Relaxed structures: amorphous SiO2/HfO2 with an oxide layer of 75% La and 25% Ta

Each slab has the added oxide between SiO2 below and HfO2 above. Learned potentials melted, quenched and relaxed it. DFT then relaxed only its middle, for up to 12 steps.

A slab (Hf24La6O110Si24Ta2), relaxed in r2SCAN:
166
Lattice="10.5 0 0 0 10.5 0 0 0 30" pbc="T T F"
O 0.84 8.941 5.473
O 9.098 7.178 5.715
O 3.725 9.862 5.736
O 5.346 7.885 5.792
O 6.382 10.398 5.926
O 1.665 0.791 6.04
O 8.989 4.465 5.977
O 8.192 1.866 6.132
O 2.261 3.598 6.204
O 4.191 5.452 6.168
O 6.791 5.821 6.192
Si 2.143 9.735 6.177
Si 9.937 8.491 6.252
O 8.937 9.77 6.341
Si 5.168 9.394 6.359
Si 8.383 5.905 6.462
Si 7.77 0.373 6.64
Si 5.375 6.476 6.59
Si 1.586 2.216 6.802
Si 9.028 3.075 6.829
O 0.037 2.566 7.008
Si 2.922 4.879 6.996
O 1.899 6.135 7.235
O 2.336 8.826 7.538
O 10.449 7.977 7.706
Si 1.474 7.513 8.014
O 5.347 9.317 7.988
O 8.534 5.994 8.087
O 7.542 0.557 8.236
O 2.355 1.893 8.188
O 5.153 6.781 8.187
O 8.458 3.424 8.327
O 3.437 4.273 8.427
Si 5.214 8.133 9.103
Si 2.932 2.97 9.242
Si 8.52 4.809 9.197
O 1.542 7.293 9.588
Si 8.036 1.028 9.727
O 9.419 1.872 9.956
O 7.132 4.821 10.028
O 6.554 8.112 10.004
O 3.905 8.371 9.983
O 1.531 3.134 10.128
O 4.105 2.233 10.231
O 9.672 5.159 10.299
O 6.695 1.679 10.425
O 8.328 10.131 10.459
O 1.013 0.592 10.723
Si 0.371 2.102 10.743
Si 2.585 7.765 10.706
O 9.112 7.753 10.77
Si 7.808 8.687 10.86
Si 5.262 1.493 11.167
O 3.058 6.407 11.423
Si 9.49 6.314 11.465
Si 6.977 4.989 11.621
O 5.134 10.394 11.634
O 1.918 8.807 11.722
O 5.471 5.447 11.89
Si 1.345 10.291 12.09
O 0.026 2.551 12.245
O 8.036 6.042 12.225
O 7.384 3.621 12.368
O 7.226 8.858 12.396
Si 4.281 6.362 12.45
O 0.057 6.51 12.602
O 5.316 2.166 12.715
O 4.773 7.888 12.704
Si 5.669 9.251 12.734
O 2.457 0.594 12.923
O 0.054 10.141 13.086
Si 6.606 2.859 13.556
O 3.685 5.606 13.742
La 9.895 8.118 14.127
La 10.03 1.781 14.219
O 5.568 9.806 14.244
O 7.612 1.853 14.29
La 3.833 0.942 14.546
O 5.961 3.986 14.56
Ta 4.257 4.841 15.363
O 3.497 3.018 15.477
O 7.971 7.699 15.517
O 0.825 7.369 15.744
O 1.619 1.103 15.813
O 0.368 3.908 15.779
O 5.126 6.486 15.849
O 9.57 10.235 15.942
La 7.132 9.776 16.228
O 2.701 5.248 16.398
La 7.308 5.747 16.366
O 5.441 1.113 16.52
Hf 1.851 2.996 16.769
Hf 0.584 5.741 16.86
La 3.41 7.685 17.012
O 5.316 4.283 17.092
Hf 0.571 10.486 17.2
Ta 5.421 2.529 17.686
O 9.288 5.841 17.801
O 5.284 8.992 17.755
O 0.477 1.827 17.938
O 2.329 9.62 17.88
O 7.319 2.615 18.025
O 3.393 2.437 18.239
O 1.519 6.787 18.281
O 1.231 4.225 18.358
O 7.646 9.691 18.644
O 6.832 6.11 18.7
O 3.932 6.824 19.177
O 0.156 9.809 19.156
O 5.488 2.287 19.641
Hf 5.745 9.54 19.57
Hf 0.3 2.754 19.728
Hf 8.56 5.924 19.681
O 9.216 3.959 19.909
Hf 2.259 5.874 19.86
Hf 2.117 9.663 19.893
O 4.016 0.054 19.968
Hf 7.606 2.505 20.03
O 9.314 1.359 20.103
Hf 5.43 5.919 20.118
Hf 3.599 2.383 20.244
O 3.962 4.453 20.198
O 9.093 7.72 20.212
Hf 8.888 9.741 20.153
O 1.688 1.159 20.507
O 6.922 0.545 20.634
O 6.803 4.417 20.638
O 1.748 7.793 20.644
O 6.108 7.838 20.627
O 1.474 4.12 20.726
O 8.085 2.557 22.244
O 8.088 6.043 22.244
O 8.082 9.544 22.244
O 2.836 2.545 22.253
O 2.838 6.051 22.251
O 2.834 9.548 22.252
O 0.31 2.55 22.439
O 5.558 2.55 22.439
O 5.561 6.048 22.437
O 0.313 6.05 22.444
O 0.308 9.55 22.438
O 5.557 9.55 22.44
Hf 1.427 0.799 22.735
Hf 6.674 0.799 22.727
Hf 1.43 4.299 22.735
Hf 6.681 4.299 22.73
Hf 1.429 7.8 22.737
Hf 6.677 7.799 22.727
Hf 4.096 2.547 23.835
Hf 9.343 2.549 23.828
Hf 4.098 6.047 23.833
Hf 9.342 6.046 23.831
Hf 4.092 9.547 23.835
Hf 9.341 9.547 23.828
O 2.801 0.798 24.206
O 8.051 0.8 24.193
O 2.807 4.3 24.205
O 8.054 4.301 24.205
O 2.804 7.8 24.208
O 8.052 7.796 24.196
O 5.244 0.799 24.259
O 10.491 0.798 24.257
O 5.248 4.298 24.257
O 10.495 4.297 24.259
O 5.247 7.797 24.256
O 10.493 7.8 24.26

A slab (Hf24La6O110Si24Ta2), relaxed in r2SCAN:
166
Lattice="10.5 0 0 0 10.5 0 0 0 30" pbc="T T F"
O 9.739 0.756 5.346
O 1.187 9.284 5.476
O 9.006 8.667 5.674
O 8.738 3.546 5.773
O 8.251 6.157 5.758
Si 10.173 9.781 5.933
O 2.245 6.961 6.133
O 3.973 8.956 6.075
O 6.047 0.08 6.191
Si 9.345 2.083 6.257
O 5.645 2.652 6.283
O 3.972 4.904 6.282
O 6.487 8.022 6.344
Si 2.411 8.58 6.348
Si 8.047 7.609 6.471
Si 8.325 4.835 6.695
O 3.032 2.526 6.801
Si 5.438 9.182 6.751
O 0.265 2.458 6.923
Si 4.377 3.445 6.914
Si 6.451 1.424 6.995
O 8.058 1.578 7.117
Si 2.793 5.747 7.061
O 1.712 4.614 7.533
O 6.914 4.845 7.542
Si 1.647 2.975 7.555
O 10.213 9.863 7.553
O 9.506 5.06 7.807
O 2.159 9.079 7.884
O 8.411 7.379 8.08
O 3.34 6.514 8.374
O 5.422 9.258 8.394
O 5.941 1.275 8.528
O 4.755 3.789 8.475
O 0.404 7.352 8.477
Si 0.667 8.96 8.497
Si 9.608 6.411 8.706
Si 6.05 4.673 8.923
O 1.731 2.239 8.985
Si 5.998 10.412 9.381
O 5.428 6.079 9.635
O 9.685 1.483 9.66
O 7.587 10.236 9.751
Si 3.89 6.595 9.869
O 0.642 9.435 10.031
Si 0.608 2.134 10.132
O 7.036 4.28 10.088
O 9.493 6.02 10.292
O 0.376 3.673 10.514
O 3.879 8.089 10.451
Si 8.536 0.757 10.562
O 5.116 10.403 10.721
O 3.087 5.684 10.941
O 7.641 1.867 11.304
Si 10.165 4.871 11.29
O 1.093 1.174 11.367
Si 4.752 8.999 11.493
Si 0.476 10.147 11.474
La 6.987 6.074 11.735
O 9.351 10.348 11.692
O 6.083 8.261 11.954
O 8.921 4.262 12.117
O 0.755 5.573 12.218
Si 7.81 3.048 12.445
Si 2.389 5.669 12.444
O 1.128 9.292 12.652
O 3.769 9.409 12.714
O 6.467 3.848 12.789
O 2.608 7.12 13.146
O 2.969 4.481 13.312
Si 2.479 8.702 13.393
O 8.425 2.203 13.659
O 7.4 6.505 13.892
La 7.642 10.449 14.225
La 4.719 3.35 14.402
O 4.119 1.17 14.475
O 9.725 0.152 14.819
La 10.415 2.371 14.951
O 2.435 9.117 14.959
O 9.364 4.638 15.267
O 0.272 6.959 15.314
O 6.611 1.533 15.649
Hf 7.731 5.818 15.621
Hf 3.578 0.09 15.894
O 6.626 4.237 16.11
O 7.912 8.927 16.058
O 1.771 1.106 16.253
La 0.137 9.162 16.282
O 1.141 3.842 16.404
O 3.916 3.734 16.493
Ta 0.172 5.562 16.466
O 5.312 9.543 16.461
O 6.301 6.999 16.758
O 9.059 2.302 16.901
Si 6.576 8.605 16.911
Ta 7.284 2.542 17.031
Hf 2.502 2.677 17.418
O 9.001 6.122 17.361
O 4.026 1.25 17.601
O 1.502 6.307 17.628
La 5.094 5.344 18.18
O 6.725 1.464 18.528
O 6.678 9.063 18.518
O 10.431 9.262 18.456
O 7.145 3.948 18.678
O 3.514 9.395 18.702
Hf 5.122 0.055 18.855
O 3.199 4.074 18.889
O 10.419 4.566 19.088
Hf 8.502 5.545 19.329
O 1.643 2.143 19.454
Hf 1.837 5.651 19.453
O 6.685 6.46 19.622
O 3.661 6.605 19.58
O 9.012 7.241 20.168
O 4.948 1.492 20.323
O 8.803 1.91 20.261
Hf 6.969 2.698 20.34
Hf 10.46 2.965 20.347
Hf 10.399 8.807 20.303
O 1.34 7.295 20.373
Hf 7.111 8.254 20.403
Hf 3.194 8.41 20.354
Hf 3.486 2.884 20.516
O 5.217 9.266 20.747
O 5.16 4.035 20.8
O 8.529 4.308 20.921
O 8.566 9.594 20.913
O 1.668 9.711 20.933
O 1.706 4.215 20.993
O 3.403 3.059 22.539
O 6.891 3.056 22.542
O 10.378 3.058 22.537
O 3.413 8.311 22.532
O 6.903 8.308 22.537
O 10.393 8.309 22.535
O 3.398 0.338 22.726
O 6.897 0.338 22.735
O 10.394 0.337 22.728
O 3.401 5.586 22.735
O 6.897 5.587 22.741
O 10.395 5.584 22.735
Hf 1.646 4.478 23.019
Hf 5.149 4.473 23.028
Hf 8.643 4.472 23.025
Hf 1.647 9.727 23.012
Hf 5.149 9.723 23.016
Hf 8.645 9.723 23.018
Hf 3.395 1.809 24.12
Hf 6.893 1.81 24.127
Hf 10.39 1.81 24.12
Hf 3.404 7.064 24.12
Hf 6.901 7.064 24.127
Hf 10.399 7.062 24.121
O 1.644 0.669 24.538
O 5.14 0.663 24.543
O 8.646 0.664 24.545
O 1.637 3.108 24.487
O 5.143 3.106 24.505
O 8.636 3.107 24.503
O 1.65 5.922 24.544
O 8.652 5.916 24.549
O 1.654 8.362 24.484
O 5.154 8.36 24.495
O 8.65 8.359 24.498
O 5.148 5.918 24.552

A slab (Hf24La6O110Si24Ta2), relaxed in r2SCAN:
166
Lattice="10.5 0 0 0 10.5 0 0 0 29" pbc="T T F"
O 0.157 7.94 5.146
O 8.508 2.124 5.178
O 2.84 7.321 5.228
O 8 7.351 5.189
O 0.565 1.267 5.333
O 2.162 9.77 5.343
O 5.884 2.443 5.418
O 5.411 6.386 5.393
O 3.276 1.653 5.549
O 7.429 4.682 5.547
O 9.048 9.944 5.544
Si 1.643 8.293 5.726
Si 9.534 1 5.811
Si 9.2 8.319 5.795
Si 7.337 3.072 5.852
Si 6.974 6.236 5.865
Si 1.981 0.748 5.958
Si 3.934 6.487 6.088
O 3.195 5.057 6.313
Si 4.66 1.943 6.368
O 4.979 0.571 7.183
O 1.437 8.235 7.322
O 9.583 1.3 7.415
O 9.196 7.953 7.398
O 7.467 2.858 7.46
O 4.41 3.12 7.457
O 7.012 6.582 7.466
O 4.149 7.168 7.529
O 1.915 0.639 7.604
Si 3.121 4.091 7.601
O 1.792 3.168 7.733
O 7.395 0.229 8.03
Si 8.22 1.629 8.218
Si 5.835 0.018 8.436
Si 8.152 7.243 8.426
Si 1.863 1.843 8.695
O 5.321 9.052 8.78
Si 1.31 7.746 8.918
O 3.733 4.86 8.971
Si 4.31 7.821 8.956
O 8.628 5.953 9.193
O 0.914 6.153 9.278
O 2.808 8.055 9.523
O 3.18 1.946 9.617
O 0.681 1.495 9.739
O 8.37 2.113 9.717
O 7.962 8.308 9.666
O 5.531 0.89 9.777
O 6.504 4.539 9.764
O 0.184 8.576 9.762
O 5.219 6.852 9.903
Si 4.999 5.183 10.003
Si 7.96 5.063 10.402
O 1.365 3.785 10.585
Si 0.453 5.191 10.557
Si 9.296 8.774 10.606
Si 4.23 1.299 10.689
O 9.478 4.431 10.698
O 9.038 10.346 10.817
Si 8.556 1.346 11.131
Si 0.779 2.317 11.134
O 3.49 10.444 11.267
O 4.534 5.09 11.51
O 9.825 2.107 11.836
O 7.554 5.712 11.811
O 4.555 2.276 11.915
O 0.9 5.827 11.979
O 9.095 8.002 12.011
O 7.357 1.518 12.099
La 6.598 7.675 12.142
O 1.676 2.06 12.419
La 2.93 4.114 12.618
O 5.484 9.66 12.744
Si 3.863 9.901 12.759
O 3.114 8.452 13.002
La 6.04 1.371 13.81
La 10.22 6.531 13.843
O 5.056 6.808 13.888
O 3.576 0.42 13.977
Si 3.541 7.41 14.18
La 0.081 2.043 14.317
O 2.435 6.238 14.307
O 8.754 0.323 14.45
O 1.939 3.605 14.745
O 9.4 4.165 14.841
O 10.296 8.531 14.983
O 7.363 8.23 15.082
O 7.02 5.437 15.588
O 3.888 8.191 15.582
Ta 8.784 9.409 15.623
O 5.721 0.302 15.807
O 7.269 2.498 15.784
Hf 5.855 6.999 15.796
O 0.918 0.956 16.14
Hf 2.187 4.957 16.115
Ta 8.136 4.028 16.237
O 0.488 6.022 16.192
La 3.366 10.429 16.286
O 4.081 5.753 16.482
O 8.458 0.091 17.172
Hf 6.526 1.021 17.436
O 9.515 3.044 17.489
O 2.051 3.378 17.547
O 9.304 8.324 17.492
O 5.623 7.687 17.732
O 5.503 2.685 17.755
O 2.117 8.411 17.774
Hf 0.742 1.757 17.917
Hf 0.295 7.058 17.938
O 7.501 4.649 18.08
Hf 3.723 6.979 18.118
O 4.952 10.387 18.152
O 2.01 5.851 18.306
O 2.424 0.724 18.435
O 9.874 5.744 19.01
Hf 8.917 9.527 19.135
O 0.085 0.225 19.164
Hf 5.743 3.901 19.209
O 7.198 0.096 19.275
Hf 9.118 4.002 19.293
O 4.281 5.396 19.253
Hf 2.45 4.151 19.387
Hf 5.786 9.094 19.369
Hf 1.896 9.597 19.406
O 0.536 3.077 19.743
O 7.519 8.121 19.83
O 0.362 8.225 19.77
O 3.835 8.313 19.791
O 3.937 2.944 19.871
O 7.429 2.944 19.901
O 2.173 4.124 21.473
O 5.67 4.13 21.47
O 9.171 4.124 21.468
O 2.174 9.372 21.472
O 5.671 9.379 21.468
O 9.168 9.375 21.469
O 2.171 1.595 21.664
O 5.67 1.602 21.663
O 9.172 1.598 21.664
O 2.171 6.845 21.666
O 9.171 6.847 21.659
O 5.671 6.852 21.669
Hf 0.422 2.712 21.954
Hf 3.92 2.715 21.954
Hf 7.421 2.716 21.951
Hf 0.421 7.961 21.951
Hf 3.919 7.964 21.956
Hf 7.422 7.966 21.952
Hf 2.17 0.125 23.056
Hf 5.67 0.129 23.052
Hf 9.169 0.127 23.054
Hf 2.17 5.375 23.057
Hf 5.67 5.379 23.057
Hf 9.17 5.378 23.051
O 0.421 4.082 23.425
O 3.922 4.083 23.429
O 7.421 4.084 23.425
O 0.419 9.331 23.423
O 3.922 9.333 23.429
O 7.421 9.334 23.427
O 0.42 1.273 23.483
O 3.92 1.275 23.48
O 7.419 1.276 23.477
O 0.418 6.524 23.48
O 3.918 6.524 23.484
O 7.424 6.526 23.479

A slab (Hf24La6O110Si24Ta2), relaxed in r2SCAN:
166
Lattice="10.5 0 0 0 10.5 0 0 0 30" pbc="T T F"
O 2.934 7.616 5.292
O 2.021 5.082 5.446
O 2.283 10.496 5.66
O 10.009 3.853 5.811
O 4.697 5.555 5.85
Si 3.159 6.142 5.976
O 1.854 2.555 6.065
O 7.084 4.106 6.066
Si 1.091 3.98 6.244
Si 2.674 8.983 6.174
O 6.705 0.15 6.424
Si 2.622 1.268 6.644
O 4.266 1.364 6.632
O 9.384 10.019 6.621
Si 8.585 3.684 6.657
Si 6.032 5.204 6.74
O 4.204 9.258 6.751
Si 5.177 0.056 7.031
O 8.49 2.088 7.001
O 6.965 6.523 6.994
O 1.292 8.655 7.005
Si 8.154 0.487 7.152
O 9.471 7.399 7.224
Si 10.236 8.835 7.417
O 2.877 6.383 7.563
O 1.141 4.42 7.81
O 8.774 4.814 7.838
Si 8.352 6.4 7.856
O 2.164 1.002 8.204
O 5.543 4.683 8.214
Si 2.068 5.465 8.626
O 5.476 10.496 8.594
O 8.065 0.122 8.73
O 10.206 9.215 8.997
O 3.204 4.601 9.428
O 8.219 7.02 9.4
Si 4.806 4.934 9.646
Si 6.711 0.174 9.655
Si 1.765 0.88 9.787
O 1.25 6.285 9.752
O 4.934 6.447 10.143
O 0.14 0.879 10.228
O 1.88 9.79 10.295
O 6.56 1.591 10.4
Si 0.211 9.732 10.366
O 5.468 3.935 10.723
O 6.701 9.457 10.668
O 2.451 1.95 10.792
Si 8.798 7.347 10.879
O 0.748 3.965 11.092
Si 0.727 5.575 11.114
O 9.71 6.058 11.262
O 9.837 8.674 11.317
Si 6.487 2.862 11.399
La 5.236 8.054 11.581
O 7.922 3.393 11.822
Si 1.671 2.867 11.893
O 7.629 7.314 12.015
O 1.519 6.033 12.472
O 3.076 8.369 12.533
O 4.54 0.05 12.803
O 5.678 2.42 12.791
O 2.737 3.734 12.787
O 0.588 2.143 12.873
O 1.691 10.432 13.176
Si 3.18 9.762 13.306
Si 7.789 6.859 13.638
Si 5.546 1.053 13.675
La 9.116 3.959 13.652
Si 2.195 5.038 13.653
La 0.568 8.216 13.709
O 7.052 5.436 13.819
O 9.36 6.651 13.877
O 6.96 0.375 14.039
Si 0.708 1.083 14.203
O 3.412 5.835 14.363
O 7.068 8.013 14.486
O 10.087 10.349 14.489
O 1.04 4.569 14.654
O 3.45 9.4 14.867
O 4.786 1.518 15.042
O 7.543 2.856 15.008
La 5.556 4.117 15.031
O 2.041 1.467 15.086
O 10.073 2.118 15.172
Hf 8.287 0.967 15.431
O 1.34 7.718 15.775
Hf 3.284 7.136 16.072
O 5.346 6.879 16.235
Hf 3.486 0.436 16.268
Ta 7.042 7.786 16.499
O 8.413 6.664 16.629
O 8.105 9.477 16.579
La 1.235 3.232 16.722
O 2.884 5.521 17.119
O 7.54 1.281 17.282
O 4.964 3.839 17.253
O 3.599 8.956 17.263
O 2.083 1.15 17.505
La 10.329 8.216 17.609
O 4.679 1.125 17.828
O 7.623 4.028 18.101
Hf 6.29 2.59 18.29
O 6.9 8.212 18.458
O 10.443 3.662 18.737
O 1.818 7.408 18.735
Hf 7.702 10.187 18.73
Hf 3.925 4.923 18.779
O 2.591 3.307 18.883
O 9.652 10.266 18.881
O 9.765 6.572 19.039
Hf 3.231 1.382 19.242
O 4.612 6.852 19.182
Ta 3.373 8.53 19.173
Hf 8.909 4.816 19.32
O 2.254 10.089 19.491
O 6.745 1.145 19.733
O 5.283 3.739 19.793
O 4.926 9.397 19.994
Hf 1.091 3.585 20.432
O 2.456 5.178 20.536
Hf 6.091 7.708 20.518
Hf 0.362 0.08 20.643
Hf 0.902 6.878 20.552
O 0.136 8.611 20.58
O 7.399 9.325 20.727
O 1.811 1.73 20.791
O 4.365 1.441 20.915
O 7.7 4.606 20.942
O 9.709 1.741 20.994
O 2.919 8.004 20.961
O 10.262 5.086 21.053
Hf 5.932 0.203 21.611
Hf 5.907 3.873 21.75
O 5.018 5.789 21.765
O 7.412 7.009 22.033
O 6.751 2.101 22.23
O 5.385 8.455 22.345
O 1.858 10.264 22.344
O 1.493 3.619 22.469
O 1.712 6.879 22.484
O 9.869 10.238 22.467
Hf 3.07 1.627 22.606
Hf 8.708 5.307 22.724
O 9.755 7.097 22.721
Hf 8.675 1.484 22.758
O 4.118 3.446 22.759
Hf 3.012 5.24 22.783
Hf 3.301 8.664 22.792
O 4.296 0.088 23.03
O 9.364 3.403 22.963
Hf 8.371 8.607 23.129
O 7.368 10.4 23.127
O 6.799 4.82 23.503
Hf 5.926 6.684 23.582
O 3.93 6.83 23.844
Hf 0.676 10.337 24.057
Hf 0.501 3.452 24.163
Hf 0.615 6.99 24.182
O 1.889 1.669 24.269
O 1.97 8.715 24.422
O 9.884 1.487 24.451
O 1.881 5.094 24.492
O 9.905 5.278 24.504
O 7.201 7.81 24.534
O 9.943 8.747 24.607

A slab (Hf24La6O110Si24Ta2), relaxed in r2SCAN:
166
Lattice="10.5 0 0 0 10.5 0 0 0 30" pbc="T T F"
O 0.076 7.246 5.33
O 2.615 6.814 5.506
O 3.907 4.44 5.911
O 7.717 6.801 5.859
O 5.443 2.107 5.997
O 6.523 4.466 6.048
O 1.752 9.341 5.972
O 5.176 6.732 6.148
Si 1.427 7.761 6.082
O 3.986 0.092 6.156
Si 3.738 6.014 6.339
Si 9.23 7.217 6.259
O 6.92 10.473 6.342
O 9.103 8.836 6.445
Si 5.208 3.607 6.474
Si 6.545 5.991 6.615
Si 5.449 0.635 6.676
Si 2.524 10.424 6.904
O 1.488 1.186 7.13
Si 8.323 10.082 7.113
O 9.348 0.839 7.315
O 10.342 3.313 7.344
O 9.539 5.99 7.303
O 1.266 7.563 7.698
Si 0.108 1.765 7.824
O 3.376 6.123 7.924
O 5.057 3.62 8.09
Si 10.142 4.735 8.124
O 5.37 0.556 8.296
O 6.45 5.825 8.266
O 2.964 9.984 8.423
O 7.96 9.428 8.539
O 1.083 5.178 8.735
Si 2.001 6.512 8.695
Si 5.653 4.68 9.153
Si 4.172 0.146 9.301
O 0.134 1.673 9.443
O 9.34 4.327 9.501
O 0.104 9.534 9.455
Si 8.997 9.165 9.777
O 6.608 3.729 10.033
O 3.686 1.403 10.207
O 4.499 5.152 10.187
O 2.463 6.952 10.172
O 4.919 9.611 10.294
Si 10.495 0.377 10.415
O 8.882 7.681 10.37
O 8.97 10.397 10.896
O 6.623 1.148 10.975
Si 9.535 4.037 11.079
Si 3.582 6.162 11.095
Si 6.813 2.748 11.297
Si 5.767 10.344 11.455
O 8.361 3.094 11.673
O 4.609 7.247 11.702
O 0.822 0.714 11.753
O 0.337 3.31 11.753
O 9.578 5.503 11.814
Si 8.761 6.942 11.831
O 7.187 6.56 11.983
La 3.622 2.73 12.137
O 6.609 9.088 12.078
O 2.794 5.251 12.156
Si 6.001 7.58 12.441
O 4.732 0.386 12.6
O 5.918 3.11 12.574
Si 0.461 1.974 12.776
O 9.449 7.729 13.032
O 9.624 1.656 13.597
O 1.777 2.335 13.617
La 1.023 5.831 13.797
O 5.777 7.512 14.002
Si 5.145 0.544 14.191
O 6.767 0.577 14.29
La 9.055 9.762 14.326
O 4.369 1.862 14.669
La 7.753 2.614 14.758
O 1.448 7.675 14.8
O 2.777 5.014 14.989
O 4.59 9.74 14.959
O 1.027 10.312 15.001
Ta 5.644 8.341 15.777
Si 1.179 8.905 15.793
La 2.37 1.573 15.944
O 5.526 4.467 15.907
O 7.545 8.033 15.885
O 8.751 0.717 16.11
O 0.536 2.858 16.427
Ta 3.937 5.206 16.372
O 9.866 5.659 16.433
O 4.457 7.072 16.404
O 10.137 8.764 16.427
O 8.145 3.372 16.849
O 2.276 9.016 16.969
O 3.235 3.641 17.317
Hf 8.929 7.254 17.293
O 5.716 9.427 17.319
Hf 9.982 3.946 17.523
Hf 9.182 0.21 17.895
La 6.278 3.861 18.127
O 7.639 5.94 18.318
O 8.216 9.039 18.404
O 3.528 0.661 18.506
O 4.142 5.692 18.584
O 0.645 0 18.694
O 7.362 0.929 18.699
O 0.926 4.755 18.872
O 10.111 7.277 18.922
Hf 2.48 9.416 18.883
O 9.701 2.183 19.093
Hf 6.335 9.499 19.151
Hf 2.88 4.11 19.273
O 4.36 8.849 19.555
O 4.633 3.045 19.682
O 2.233 7.681 19.937
O 7.579 3.685 20.01
O 6.425 7.713 20.126
Hf 0.683 6.326 20.203
Hf 0.617 1.239 20.31
Hf 3.988 1.323 20.305
O 2.155 2.531 20.273
Hf 7.55 6.008 20.318
Hf 4.282 6.928 20.276
Hf 7.847 1.797 20.407
O 5.917 0.472 20.729
O 2.306 0.032 20.817
O 2.597 5.397 20.838
O 9.319 0.412 20.89
O 5.719 5.418 20.858
O 9.428 5.506 20.906
O 0.626 1.431 22.498
O 4.117 1.43 22.498
O 7.623 1.426 22.496
O 0.629 6.678 22.479
O 4.112 6.678 22.48
O 7.623 6.672 22.477
O 0.625 4.148 22.691
O 4.124 4.149 22.691
O 7.624 4.144 22.682
O 0.627 9.402 22.681
O 4.123 9.403 22.681
O 7.624 9.399 22.675
Hf 2.374 0.022 22.979
Hf 5.875 0.016 22.973
Hf 9.376 0.016 22.974
Hf 2.374 5.266 22.97
Hf 5.875 5.26 22.965
Hf 9.374 5.259 22.965
Hf 0.624 2.679 24.085
Hf 4.124 2.679 24.085
Hf 7.624 2.677 24.081
Hf 0.626 7.926 24.066
Hf 4.123 7.927 24.067
Hf 7.625 7.924 24.061
O 2.373 6.633 24.444
O 5.873 6.631 24.431
O 9.376 6.629 24.433
O 2.373 1.383 24.461
O 5.875 1.381 24.451
O 9.374 1.379 24.453
O 2.374 3.828 24.504
O 5.878 3.825 24.504
O 9.371 3.824 24.503
O 2.375 9.076 24.498
O 5.877 9.072 24.493
O 9.373 9.069 24.491
